Relaxed structures from a DFT study of these cases:
- (dimethylamino)dimethyl(3,3,3-trifluoropropyl)silane adsorbed on amorphous Si3N4 with 4.3 NH2 and 4.3 NH per nm²
- the reaction N-H* + SiMe2(C2H4CF3)(NMe2) → N-SiMe2(C2H4CF3)* + HNMe2 (SiMe2(C2H4CF3)(NMe2) = (dimethylamino)dimethyl(3,3,3-trifluoropropyl)silane) on amorphous Si3N4 with 4.3 NH2 and 4.3 NH per nm²

They can include metastable forms and reference structures, such as a clean host or a free molecule. Learned potentials proposed many of the starting structures, and made any amorphous part.

A slab (C7F3H44N47Si32), relaxed in r2SCAN+rVV10 with the first 39 atoms held:
133
Lattice="10.7284 0 0 0.5929 10.8538 0 0 0 32.5" pbc="T T F"
H 2.188 4.547 6
H 5.754 2.33 6.18
H 10.494 4.26 6.169
H 3.997 7.335 6.398
H 6.981 8.052 6.418
H 3.483 2.948 6.589
H 6.258 10.457 6.727
H 5.228 4.858 6.786
Si 1.007 4.578 6.898
H 1.956 8.568 7.009
H 10.335 1.802 7.178
N 3.734 6.919 7.282
Si 5.192 1.868 7.478
N 3.711 2.662 7.536
N 8.811 6.255 7.483
H 2.967 10.382 7.474
N 5.474 0.144 7.553
H 8.732 0.884 7.606
H 11.187 8.916 7.608
N 0.959 6.191 7.706
Si 7.428 7.49 7.714
N 8.138 0.096 7.828
Si 4.791 5.75 7.882
Si 2.231 7.385 7.867
N 10.335 8.554 8.019
N 1.193 3.546 8.276
Si 10.277 6.88 8.401
N 3.258 10.443 8.433
Si 10.619 2.415 8.501
N 6.178 6.616 8.522
Si 6.696 0.455 8.708
N 6.376 2.136 8.84
Si 2.89 3.427 8.774
Si 9.291 9.658 8.783
Si 8.696 4.95 8.914
N 7.897 8.588 8.904
N 9.094 3.269 8.985
N 3.942 4.813 9.137
N 2.371 7.853 9.543
Si 2.264 0.795 9.617
N 0.542 1.14 9.56
Si 3.486 9.26 9.63
Si 7.495 3.029 9.839
N 9.798 5.966 9.785
N 7.276 4.742 9.895
N 3.076 2.265 10.003
N 4.981 8.626 10
Si 6.638 8.918 10.039
Si 6.423 6.2 10.216
N 7.101 10.531 10.343
N 9.644 10.529 10.312
Si 3.919 5.095 10.822
N 3.431 10.56 10.808
Si 10.527 0.269 10.892
Si 1.967 7.067 11.103
N 7.032 7.591 11.105
N 5.011 6.283 11.242
N 2.296 5.343 11.277
Si 10.037 5.744 11.443
N 7.784 2.459 11.46
Si 8.426 10.342 11.506
Si 3.655 2.45 11.627
N 4.642 3.792 11.601
Si 4.706 7.942 11.617
N 0.974 9.678 11.585
N 10.521 4.105 11.794
N 11.112 7.052 11.757
N 3.038 7.994 12.14
N 4.74 1.268 12.242
N 10.483 1.356 12.268
Si 9.429 2.774 12.267
Si 4.381 10.705 12.264
Si 1.447 4.258 12.383
Si 10.643 8.582 12.411
N 8.967 8.867 12.362
H 5.057 4.056 12.486
N 8.741 6.032 12.524
Si 7.928 7.516 12.543
Si 6.447 1.773 12.551
N 2.228 2.707 12.596
N 5.256 9.275 12.597
Si 2.145 9.371 12.824
N 7.383 0.386 12.896
Si 1.268 1.401 13.227
H 8.567 5.308 13.214
N 2.943 10.835 13.315
H 5.808 9.127 13.436
H 7.854 10.674 13.723
N 6.206 2.793 13.901
N 9.003 3.229 13.891
N 0.86 8.833 13.856
N 1.466 4.966 13.962
N 7.051 7.659 14.037
H 6.827 3.548 14.146
H 0.876 5.781 14.075
H 6.407 6.904 14.236
H 5.294 2.863 14.321
F 4.76 5.584 14.327
H 8.496 2.523 14.413
H 9.848 3.438 14.415
H 1.291 4.302 14.707
H 0.911 8.249 14.683
N 0.776 1.818 14.838
H 7.649 7.774 14.846
H 10.697 1.292 15.151
H 2.629 6.633 15.186
H 1.518 1.673 15.513
H 3.966 7.726 15.54
C 4.412 5.68 15.633
H 9.463 8.66 15.587
H 9.939 6.252 15.755
C 3.46 6.814 15.871
F 3.911 4.48 15.988
H 2.347 9.986 16.06
F 5.577 5.823 16.319
C 9.952 8.772 16.563
H 10.356 9.784 16.587
H 0.564 5.704 16.748
C 10.485 6.436 16.69
N 11.012 7.789 16.709
C 2.279 9.884 17.147
C 3.012 6.905 17.328
H 9.186 8.679 17.348
H 9.785 6.241 17.518
H 1.624 10.676 17.518
H 3.273 10.068 17.566
H 2.654 5.927 17.668
Si 1.684 8.192 17.661
H 3.867 7.144 17.971
C 1.323 8.177 19.5
H 0.528 8.885 19.746
H 0.999 7.188 19.836
H 2.203 8.454 20.086

A slab (C7F3H44N47Si32), relaxed in r2SCAN+rVV10 with the first 39 atoms held:
133
Lattice="10.7284 0 0 0.5929 10.8538 0 0 0 32.5" pbc="T T F"
H 2.188 4.547 6
H 5.754 2.33 6.18
H 10.494 4.26 6.169
H 3.997 7.335 6.398
H 6.981 8.052 6.418
H 3.483 2.948 6.589
H 6.258 10.457 6.727
H 5.228 4.858 6.786
Si 1.007 4.578 6.898
H 1.956 8.568 7.009
H 10.335 1.802 7.178
N 3.734 6.919 7.282
Si 5.192 1.868 7.478
N 3.711 2.662 7.536
N 8.811 6.255 7.483
H 2.967 10.382 7.474
N 5.474 0.144 7.553
H 8.732 0.884 7.606
H 11.187 8.916 7.608
N 0.959 6.191 7.706
Si 7.428 7.49 7.714
N 8.138 0.096 7.828
Si 4.791 5.75 7.882
Si 2.231 7.385 7.867
N 10.335 8.554 8.019
N 1.193 3.546 8.276
Si 10.277 6.88 8.401
N 3.258 10.443 8.433
Si 10.619 2.415 8.501
N 6.178 6.616 8.522
Si 6.696 0.455 8.708
N 6.376 2.136 8.84
Si 2.89 3.427 8.774
Si 9.291 9.658 8.783
Si 8.696 4.95 8.914
N 7.897 8.588 8.904
N 9.094 3.269 8.985
N 3.942 4.813 9.137
N 2.371 7.853 9.543
Si 2.267 0.796 9.615
N 0.546 1.14 9.557
Si 3.487 9.26 9.63
Si 7.495 3.029 9.836
N 9.794 5.97 9.786
N 7.277 4.742 9.898
N 3.076 2.264 10.002
N 4.982 8.624 9.996
Si 6.637 8.921 10.038
Si 6.422 6.201 10.218
N 7.105 10.534 10.343
N 9.651 10.535 10.303
Si 3.921 5.089 10.827
N 3.435 10.561 10.807
Si 10.533 0.268 10.888
Si 1.972 7.065 11.103
N 7.019 7.6 11.117
N 5.011 6.279 11.243
N 2.298 5.34 11.287
Si 10.034 5.747 11.443
N 7.788 2.449 11.451
Si 8.435 10.35 11.499
Si 3.65 2.446 11.63
N 4.633 3.786 11.6
Si 4.714 7.941 11.618
N 0.978 9.683 11.599
N 10.513 4.107 11.788
N 0.389 7.048 11.758
N 3.042 7.996 12.135
N 4.739 1.268 12.253
N 10.48 1.354 12.259
Si 9.433 2.769 12.254
N 8.985 8.872 12.329
Si 4.38 10.704 12.268
Si 1.439 4.251 12.383
Si 10.653 8.578 12.407
Si 6.449 1.772 12.541
H 5.097 3.999 12.479
N 8.734 6.041 12.521
Si 7.94 7.536 12.541
N 2.216 2.697 12.591
N 5.247 9.272 12.606
Si 2.152 9.365 12.834
N 7.382 0.381 12.896
Si 1.261 1.388 13.227
H 8.571 5.324 13.22
N 2.944 10.833 13.316
H 5.881 9.165 13.391
H 7.851 10.655 13.714
N 6.233 2.904 13.801
N 9.027 3.211 13.89
N 0.863 8.812 13.866
N 1.453 4.932 13.972
H 7.02 3.462 14.099
H 0.964 5.808 14.099
N 7.144 7.786 14.06
H 5.266 5.511 14.186
H 8.623 2.452 14.428
H 9.862 3.508 14.386
H 6.442 7.128 14.37
H 5.537 2.796 14.521
H 3.539 5.543 14.518
H 0.968 8.136 14.609
H 1.206 4.285 14.712
N 0.749 1.77 14.837
H 4.482 6.978 14.833
H 7.797 7.954 14.816
C 4.513 5.884 14.886
H 10.636 1.274 15.103
H 3.332 3.381 15.175
H 7.627 5.335 15.423
H 1.457 1.552 15.528
H 3.904 1.858 15.868
C 3.649 2.901 16.103
F 10.051 5.156 16.3
C 7.689 5.222 16.508
Si 4.816 5.326 16.632
F 9.142 7.1 16.599
N 4.796 3.585 16.68
H 7.722 4.149 16.709
H 2.785 2.881 16.788
C 9.023 5.786 16.914
H 6.556 6.976 17.061
C 6.517 5.892 17.222
H 2.518 5.804 17.413
H 5.598 1.881 17.609
C 3.52 6.09 17.746
H 3.57 7.182 17.725
C 5.276 2.897 17.865
F 9.246 5.687 18.239
H 6.13 3.417 18.301
H 6.611 5.751 18.303
H 4.503 2.809 18.646
H 3.629 5.772 18.786

A slab (C7F3H44N47Si32), relaxed in r2SCAN+rVV10 with the first 39 atoms held:
133
Lattice="10.7284 0 0 0.5929 10.8538 0 0 0 32.5" pbc="T T F"
H 2.188 4.547 6
H 5.754 2.33 6.18
H 10.494 4.26 6.169
H 3.997 7.335 6.398
H 6.981 8.052 6.418
H 3.483 2.948 6.589
H 6.258 10.457 6.727
H 5.228 4.858 6.786
Si 1.007 4.578 6.898
H 1.956 8.568 7.009
H 10.335 1.802 7.178
N 3.734 6.919 7.282
Si 5.192 1.868 7.478
N 3.711 2.662 7.536
N 8.811 6.255 7.483
H 2.967 10.382 7.474
N 5.474 0.144 7.553
H 8.732 0.884 7.606
H 11.187 8.916 7.608
N 0.959 6.191 7.706
Si 7.428 7.49 7.714
N 8.138 0.096 7.828
Si 4.791 5.75 7.882
Si 2.231 7.385 7.867
N 10.335 8.554 8.019
N 1.193 3.546 8.276
Si 10.277 6.88 8.401
N 3.258 10.443 8.433
Si 10.619 2.415 8.501
N 6.178 6.616 8.522
Si 6.696 0.455 8.708
N 6.376 2.136 8.84
Si 2.89 3.427 8.774
Si 9.291 9.658 8.783
Si 8.696 4.95 8.914
N 7.897 8.588 8.904
N 9.094 3.269 8.985
N 3.942 4.813 9.137
N 2.371 7.853 9.543
Si 2.256 0.796 9.613
N 0.534 1.137 9.564
Si 3.483 9.261 9.634
Si 7.497 3.029 9.837
N 9.804 5.958 9.786
N 7.271 4.738 9.885
N 3.076 2.26 9.995
N 4.979 8.639 10.028
Si 6.643 8.909 10.041
Si 6.428 6.2 10.217
N 7.096 10.528 10.342
N 9.639 10.518 10.319
Si 3.914 5.103 10.82
N 3.41 10.561 10.809
Si 10.517 0.271 10.903
Si 1.957 7.07 11.106
N 7.052 7.583 11.087
N 5.013 6.283 11.245
N 2.289 5.349 11.267
Si 10.031 5.742 11.449
N 7.786 2.461 11.459
Si 8.414 10.335 11.511
Si 3.647 2.448 11.619
N 4.628 3.795 11.599
Si 4.706 7.937 11.633
N 0.95 9.686 11.626
N 10.533 4.116 11.835
N 11.1 7.058 11.764
N 4.734 1.267 12.233
N 3.032 7.992 12.152
N 10.472 1.358 12.276
Si 9.431 2.783 12.279
Si 4.369 10.706 12.254
Si 1.469 4.262 12.399
Si 10.618 8.576 12.431
N 8.937 8.865 12.388
Si 6.442 1.776 12.537
H 5.06 4.06 12.474
N 8.698 5.998 12.49
N 2.22 2.688 12.578
Si 7.905 7.493 12.558
N 5.276 9.281 12.604
Si 2.134 9.36 12.844
N 7.375 0.394 12.897
Si 1.265 1.396 13.228
H 8.645 5.343 13.264
N 2.942 10.823 13.324
H 5.5 9.103 13.574
H 7.769 10.654 13.691
N 6.2 2.803 13.89
N 8.998 3.22 13.906
N 0.853 8.794 13.889
N 1.634 4.967 13.956
N 7.052 7.5 14.04
H 6.862 3.522 14.139
H 1.352 5.926 14.088
H 5.279 2.924 14.279
H 8.545 2.478 14.428
H 9.837 3.469 14.422
H 6.765 6.638 14.474
H 0.981 8.057 14.568
H 7.038 8.28 14.688
N 0.786 1.826 14.835
H 1.396 4.4 14.758
H 8.716 0.17 15.244
H 10.686 1.345 15.163
H 4.82 10.422 15.35
H 5.583 0.689 15.512
H 1.523 1.685 15.516
C 5.635 10.737 16.01
H 7.672 1.351 16.053
H 9.002 7.93 16.076
H 5.005 8.159 16.111
C 8.326 0.491 16.215
N 6.524 9.61 16.293
F 0.633 6.701 16.375
H 10.995 9.318 16.463
H 9.165 0.829 16.83
C 5.761 8.486 16.834
H 4.575 0.289 16.922
H 6.418 7.638 17.036
C 9.108 8.414 17.053
Si 8.037 9.96 17.1
C 10.582 8.746 17.298
C 0.713 7.523 17.45
F 2.017 7.843 17.595
H 8.762 7.698 17.806
H 5.234 8.742 17.766
H 10.727 9.33 18.211
F 0.37 6.78 18.522
C 7.755 10.456 18.885
H 6.577 0.522 18.952
H 7.219 9.68 19.438
H 8.699 10.635 19.406

A slab (C7F3H44N47Si32), relaxed in r2SCAN+rVV10 with the first 39 atoms held:
133
Lattice="10.7284 0 0 0.5929 10.8538 0 0 0 32.5" pbc="T T F"
H 2.188 4.547 6
H 5.754 2.33 6.18
H 10.494 4.26 6.169
H 3.997 7.335 6.398
H 6.981 8.052 6.418
H 3.483 2.948 6.589
H 6.258 10.457 6.727
H 5.228 4.858 6.786
Si 1.007 4.578 6.898
H 1.956 8.568 7.009
H 10.335 1.802 7.178
N 3.734 6.919 7.282
Si 5.192 1.868 7.478
N 3.711 2.662 7.536
N 8.811 6.255 7.483
H 2.967 10.382 7.474
N 5.474 0.144 7.553
H 8.732 0.884 7.606
H 11.187 8.916 7.608
N 0.959 6.191 7.706
Si 7.428 7.49 7.714
N 8.138 0.096 7.828
Si 4.791 5.75 7.882
Si 2.231 7.385 7.867
N 10.335 8.554 8.019
N 1.193 3.546 8.276
Si 10.277 6.88 8.401
N 3.258 10.443 8.433
Si 10.619 2.415 8.501
N 6.178 6.616 8.522
Si 6.696 0.455 8.708
N 6.376 2.136 8.84
Si 2.89 3.427 8.774
Si 9.291 9.658 8.783
Si 8.696 4.95 8.914
N 7.897 8.588 8.904
N 9.094 3.269 8.985
N 3.942 4.813 9.137
N 2.371 7.853 9.543
Si 2.26 0.796 9.616
N 0.537 1.137 9.562
Si 3.485 9.261 9.63
Si 7.497 3.029 9.836
N 9.802 5.961 9.787
N 7.273 4.739 9.889
N 3.076 2.263 9.999
N 4.98 8.627 10.003
Si 6.64 8.914 10.04
Si 6.427 6.2 10.216
N 7.099 10.53 10.344
N 9.643 10.515 10.317
Si 3.915 5.102 10.82
N 3.421 10.56 10.809
Si 10.52 0.269 10.899
Si 1.96 7.068 11.102
N 7.047 7.587 11.092
N 5.015 6.283 11.247
N 2.289 5.346 11.266
Si 10.032 5.742 11.45
N 7.788 2.458 11.454
Si 8.42 10.336 11.511
Si 3.646 2.449 11.627
N 4.627 3.796 11.603
Si 4.702 7.942 11.618
N 0.959 9.684 11.616
N 10.529 4.114 11.829
N 11.104 7.054 11.764
N 3.033 7.993 12.141
N 4.738 1.272 12.241
N 10.473 1.355 12.27
Si 9.431 2.777 12.274
Si 4.375 10.709 12.262
Si 1.464 4.261 12.398
Si 10.632 8.575 12.425
N 8.952 8.867 12.391
Si 6.447 1.777 12.537
H 5.061 4.06 12.477
N 8.711 6.013 12.506
N 2.216 2.692 12.584
Si 7.912 7.504 12.553
N 5.262 9.283 12.583
Si 2.147 9.367 12.833
N 7.38 0.392 12.896
Si 1.261 1.395 13.233
H 8.617 5.333 13.253
N 2.945 10.829 13.323
H 5.728 9.096 13.463
H 7.853 10.674 13.72
N 6.223 2.814 13.881
N 9.001 3.222 13.902
N 0.866 8.809 13.878
N 1.611 4.966 13.961
N 7.023 7.615 14.024
H 6.885 3.538 14.113
H 1.247 5.897 14.103
H 5.305 2.945 14.272
H 8.518 2.496 14.421
H 9.85 3.433 14.417
H 6.542 6.799 14.374
H 0.997 8.123 14.607
N 0.736 1.804 14.83
H 1.424 4.366 14.752
H 7.424 8.155 14.789
H 10.646 1.287 15.126
H 9.696 10.164 15.221
F 3.675 2.189 15.417
H 1.452 1.697 15.536
H 9.646 7.737 15.476
H 5.716 0.666 15.553
H 4.88 10.558 15.933
H 7.91 0.315 16.067
C 9.147 10.293 16.16
C 4.99 0.438 16.338
H 5.335 8 16.264
N 8.357 9.097 16.438
C 9.209 7.91 16.464
C 4.205 1.701 16.562
H 8.628 7.023 16.724
H 9.89 10.497 16.949
F 4.954 2.691 17.089
H 6.263 6.821 17.189
C 5.822 7.819 17.225
H 10.031 8.007 17.189
F 3.162 1.512 17.407
Si 7.081 9.138 17.629
C 6.254 10.822 17.627
H 6.383 0.722 17.961
H 5.046 7.797 17.995
H 5.502 10.766 18.423
H 8.224 7.871 19.439
C 7.751 8.852 19.354
H 8.5 9.603 19.619
H 6.957 8.898 20.102

A slab (C7F3H44N47Si32), relaxed in r2SCAN+rVV10 with the first 39 atoms held:
133
Lattice="10.7284 0 0 0.5929 10.8538 0 0 0 32.5" pbc="T T F"
H 2.188 4.547 6
H 5.754 2.33 6.18
H 10.494 4.26 6.169
H 3.997 7.335 6.398
H 6.981 8.052 6.418
H 3.483 2.948 6.589
H 6.258 10.457 6.727
H 5.228 4.858 6.786
Si 1.007 4.578 6.898
H 1.956 8.568 7.009
H 10.335 1.802 7.178
N 3.734 6.919 7.282
Si 5.192 1.868 7.478
N 3.711 2.662 7.536
N 8.811 6.255 7.483
H 2.967 10.382 7.474
N 5.474 0.144 7.553
H 8.732 0.884 7.606
H 11.187 8.916 7.608
N 0.959 6.191 7.706
Si 7.428 7.49 7.714
N 8.138 0.096 7.828
Si 4.791 5.75 7.882
Si 2.231 7.385 7.867
N 10.335 8.554 8.019
N 1.193 3.546 8.276
Si 10.277 6.88 8.401
N 3.258 10.443 8.433
Si 10.619 2.415 8.501
N 6.178 6.616 8.522
Si 6.696 0.455 8.708
N 6.376 2.136 8.84
Si 2.89 3.427 8.774
Si 9.291 9.658 8.783
Si 8.696 4.95 8.914
N 7.897 8.588 8.904
N 9.094 3.269 8.985
N 3.942 4.813 9.137
N 2.371 7.853 9.543
Si 2.263 0.795 9.616
N 0.542 1.139 9.56
Si 3.488 9.26 9.629
Si 7.496 3.029 9.835
N 9.801 5.962 9.787
N 7.274 4.74 9.891
N 3.075 2.264 10
N 4.981 8.623 10
Si 6.64 8.916 10.043
Si 6.427 6.201 10.218
N 7.103 10.531 10.343
N 9.648 10.527 10.31
Si 3.919 5.099 10.821
N 3.429 10.559 10.808
Si 10.528 0.268 10.894
Si 1.962 7.071 11.103
N 7.04 7.589 11.103
N 5.014 6.282 11.25
N 2.296 5.347 11.278
Si 10.03 5.743 11.448
N 7.787 2.455 11.453
Si 8.429 10.344 11.505
Si 3.652 2.449 11.624
N 4.634 3.792 11.594
Si 4.703 7.943 11.618
N 0.969 9.681 11.606
N 10.521 4.109 11.818
N 11.106 7.053 11.761
N 3.034 7.992 12.145
N 4.738 1.269 12.24
N 10.483 1.356 12.267
Si 9.429 2.77 12.268
Si 4.379 10.704 12.265
Si 1.455 4.261 12.387
Si 10.639 8.58 12.418
N 8.966 8.87 12.358
Si 6.446 1.767 12.536
H 5.092 4.037 12.463
N 8.711 6.017 12.507
Si 7.928 7.519 12.549
N 2.225 2.703 12.59
N 5.261 9.276 12.585
Si 2.146 9.368 12.838
N 7.389 0.39 12.895
Si 1.269 1.399 13.225
H 8.618 5.346 13.261
N 2.942 10.835 13.317
H 5.753 9.116 13.457
H 7.84 10.669 13.712
N 6.214 2.831 13.852
N 8.999 3.193 13.904
N 0.858 8.819 13.873
N 1.53 4.987 13.956
H 1.181 5.935 14.011
H 6.893 3.528 14.115
N 7.104 7.698 14.057
H 5.329 2.913 14.323
H 8.524 2.443 14.396
H 9.849 3.381 14.428
H 5.195 5.38 14.424
H 6.568 6.93 14.433
H 0.959 8.159 14.63
H 1.132 4.424 14.697
N 0.775 1.825 14.835
H 7.64 8.135 14.794
H 10.72 1.267 15.159
H 3.621 5.205 15.172
F 5.85 10.596 15.227
C 4.649 5.508 15.372
H 1.526 1.699 15.504
H 4.645 6.585 15.607
H 7.252 4.92 15.742
H 3.979 1.814 15.949
H 6.469 1.872 16.217
F 7.722 10.276 16.272
N 5.261 4.731 16.433
C 6.452 10.738 16.426
H 2.09 3.983 16.546
C 6.648 5.08 16.648
C 5.837 1.306 16.907
C 4.428 1.893 16.948
H 6.762 6.138 16.931
F 5.837 9.888 17.273
H 7.091 4.475 17.441
Si 4.368 3.702 17.491
C 2.57 4.2 17.501
H 3.793 1.297 17.616
H 2.446 5.266 17.704
H 6.311 1.311 17.892
H 2.031 3.644 18.273
C 5.084 3.803 19.218
H 6.11 3.438 19.286
H 5.077 4.832 19.584
H 4.482 3.201 19.905

A slab (C7F3H44N47Si32), relaxed in r2SCAN+rVV10 with the first 39 atoms held:
133
Lattice="10.7284 0 0 0.5929 10.8538 0 0 0 32.5" pbc="T T F"
H 2.188 4.547 6
H 5.754 2.33 6.18
H 10.494 4.26 6.169
H 3.997 7.335 6.398
H 6.981 8.052 6.418
H 3.483 2.948 6.589
H 6.258 10.457 6.727
H 5.228 4.858 6.786
Si 1.007 4.578 6.898
H 1.956 8.568 7.009
H 10.335 1.802 7.178
N 3.734 6.919 7.282
Si 5.192 1.868 7.478
N 3.711 2.662 7.536
N 8.811 6.255 7.483
H 2.967 10.382 7.474
N 5.474 0.144 7.553
H 8.732 0.884 7.606
H 11.187 8.916 7.608
N 0.959 6.191 7.706
Si 7.428 7.49 7.714
N 8.138 0.096 7.828
Si 4.791 5.75 7.882
Si 2.231 7.385 7.867
N 10.335 8.554 8.019
N 1.193 3.546 8.276
Si 10.277 6.88 8.401
N 3.258 10.443 8.433
Si 10.619 2.415 8.501
N 6.178 6.616 8.522
Si 6.696 0.455 8.708
N 6.376 2.136 8.84
Si 2.89 3.427 8.774
Si 9.291 9.658 8.783
Si 8.696 4.95 8.914
N 7.897 8.588 8.904
N 9.094 3.269 8.985
N 3.942 4.813 9.137
N 2.371 7.853 9.543
Si 2.264 0.795 9.617
N 0.542 1.142 9.563
Si 3.484 9.26 9.629
Si 7.495 3.029 9.841
N 9.8 5.963 9.786
N 7.275 4.742 9.894
N 3.08 2.262 9.999
N 4.978 8.624 9.995
Si 6.634 8.92 10.034
Si 6.421 6.2 10.216
N 7.1 10.531 10.342
N 9.644 10.531 10.308
Si 3.918 5.093 10.823
N 3.426 10.557 10.809
Si 10.523 0.275 10.895
Si 1.969 7.065 11.098
N 7.018 7.598 11.108
N 5.01 6.28 11.246
N 2.293 5.343 11.265
Si 10.042 5.74 11.447
N 7.782 2.459 11.462
Si 8.427 10.339 11.502
Si 3.654 2.447 11.626
N 4.638 3.791 11.605
Si 4.709 7.941 11.616
N 0.964 9.685 11.599
N 10.53 4.11 11.819
N 0.387 7.051 11.754
N 3.036 7.996 12.135
N 4.737 1.264 12.242
N 10.475 1.358 12.272
Si 9.429 2.779 12.276
N 8.97 8.862 12.348
Si 4.373 10.705 12.267
Si 1.464 4.264 12.396
Si 10.642 8.574 12.405
Si 6.446 1.767 12.55
H 5.055 4.048 12.492
N 8.734 6.029 12.513
Si 7.931 7.515 12.534
N 2.225 2.7 12.585
N 5.239 9.271 12.607
Si 2.143 9.369 12.823
N 7.378 0.376 12.891
Si 1.263 1.406 13.226
H 8.573 5.318 13.219
N 2.931 10.835 13.316
H 5.883 9.155 13.382
H 7.884 10.678 13.732
N 6.197 2.792 13.889
N 8.997 3.234 13.897
N 0.859 8.81 13.864
N 1.58 4.989 13.951
N 7.068 7.684 14.033
H 1.219 5.925 14.065
H 6.835 3.51 14.188
H 6.389 6.959 14.233
H 8.508 2.519 14.423
H 5.305 2.809 14.355
H 9.84 3.459 14.416
F 4.788 5.608 14.622
H 0.97 8.126 14.597
N 0.782 1.857 14.828
H 1.38 4.406 14.751
H 7.685 7.773 14.831
H 10.729 1.323 15.189
H 4.738 9.723 15.273
H 3.432 7.764 15.371
H 1.54 1.785 15.497
H 4.204 0.543 15.822
C 4.838 5.412 15.959
H 1.752 10.207 16.015
C 5.143 10.375 16.048
H 6.238 10.372 15.959
F 6.028 4.808 16.211
F 3.882 4.512 16.259
C 3.441 7.483 16.43
H 5.595 7.289 16.523
H 2.557 6.853 16.584
C 4.707 6.689 16.737
C 1.733 9.922 17.069
H 0.837 9.312 17.224
N 4.737 9.927 17.366
Si 3.287 9 17.541
H 1.622 10.829 17.671
H 4.762 6.407 17.792
H 4.278 0.976 18.313
C 5.239 10.796 18.411
H 6.335 10.84 18.375
C 3.161 8.438 19.322
H 2.379 7.679 19.413
H 4.953 10.425 19.395
H 4.092 8.004 19.691
H 2.889 9.259 19.988

A slab (C5F3H37N46Si32), relaxed in r2SCAN+rVV10 with the first 39 atoms held:
123
Lattice="10.7284 0 0 0.5929 10.8538 0 0 0 32.5" pbc="T T F"
H 2.188 4.547 6
H 5.754 2.33 6.18
H 10.494 4.26 6.169
H 3.997 7.335 6.398
H 6.981 8.052 6.418
H 3.483 2.948 6.589
H 6.258 10.457 6.727
H 5.228 4.858 6.786
Si 1.007 4.578 6.898
H 1.956 8.568 7.009
H 10.335 1.802 7.178
N 3.734 6.919 7.282
Si 5.192 1.868 7.478
N 3.711 2.662 7.536
N 8.811 6.255 7.483
H 2.967 10.382 7.474
N 5.474 0.144 7.553
H 8.732 0.884 7.606
H 11.187 8.916 7.608
N 0.959 6.191 7.706
Si 7.428 7.49 7.714
N 8.138 0.096 7.828
Si 4.791 5.75 7.882
Si 2.231 7.385 7.867
N 10.335 8.554 8.019
N 1.193 3.546 8.276
Si 10.277 6.88 8.401
N 3.258 10.443 8.433
Si 10.619 2.415 8.501
N 6.178 6.616 8.522
Si 6.696 0.455 8.708
N 6.376 2.136 8.84
Si 2.89 3.427 8.774
Si 9.291 9.658 8.783
Si 8.696 4.95 8.914
N 7.897 8.588 8.904
N 9.094 3.269 8.985
N 3.942 4.813 9.137
N 2.371 7.853 9.543
Si 2.251 0.794 9.615
N 0.528 1.131 9.565
Si 3.483 9.262 9.629
Si 7.498 3.03 9.837
N 9.809 5.954 9.786
N 7.273 4.739 9.889
N 3.072 2.258 9.992
N 4.978 8.631 10.009
Si 6.641 8.911 10.04
Si 6.427 6.199 10.212
N 7.097 10.527 10.347
N 9.638 10.495 10.33
Si 3.915 5.105 10.822
N 3.411 10.557 10.808
Si 10.514 0.263 10.908
Si 1.955 7.074 11.102
N 7.06 7.578 11.079
N 2.287 5.353 11.26
N 5.016 6.287 11.252
Si 10.046 5.738 11.45
N 7.789 2.467 11.458
Si 8.411 10.324 11.524
Si 3.648 2.448 11.616
N 4.623 3.796 11.595
Si 4.691 7.946 11.617
N 0.948 9.681 11.636
N 10.538 4.11 11.835
N 11.1 7.063 11.757
N 4.738 1.27 12.231
N 3.028 7.992 12.15
N 10.473 1.353 12.277
Si 9.436 2.777 12.281
Si 4.37 10.711 12.254
Si 1.477 4.262 12.396
Si 10.62 8.569 12.449
N 8.93 8.852 12.432
Si 6.447 1.782 12.534
H 5.072 4.02 12.478
N 8.741 6.015 12.517
N 2.219 2.685 12.571
Si 7.895 7.48 12.552
N 5.273 9.284 12.578
N 7.382 0.4 12.895
Si 2.137 9.365 12.85
Si 1.267 1.397 13.229
H 8.559 5.291 13.203
N 2.946 10.826 13.322
H 5.635 9.117 13.506
H 7.853 10.698 13.728
N 6.185 2.87 13.828
H 6.193 6.661 13.811
N 9 3.214 13.911
N 1.659 4.982 13.937
N 0.862 8.799 13.896
N 6.892 7.388 13.965
H 1.544 5.976 14.057
H 6.913 3.466 14.191
H 8.569 2.455 14.429
H 5.368 2.786 14.411
H 9.839 3.469 14.425
H 0.988 8.125 14.637
N 0.783 1.844 14.826
H 1.431 4.463 14.771
H 9.888 6.555 15.066
H 10.731 1.309 15.187
H 8.602 9.633 15.367
H 1.535 1.792 15.503
H 6.932 10.191 15.599
Si 7.051 7.707 15.659
C 7.673 9.451 15.916
H 4.631 8.142 15.956
C 9.712 6.798 16.12
H 7.993 5.502 16.283
H 5 6.446 16.253
H 9.983 7.847 16.267
C 5.36 7.466 16.41
C 8.261 6.539 16.511
F 1.249 6.345 16.608
F 10.597 4.669 16.694
C 10.702 5.998 16.918
H 7.875 9.633 16.975
H 5.361 7.651 17.487
H 8.145 6.663 17.594
F 10.568 6.179 18.246
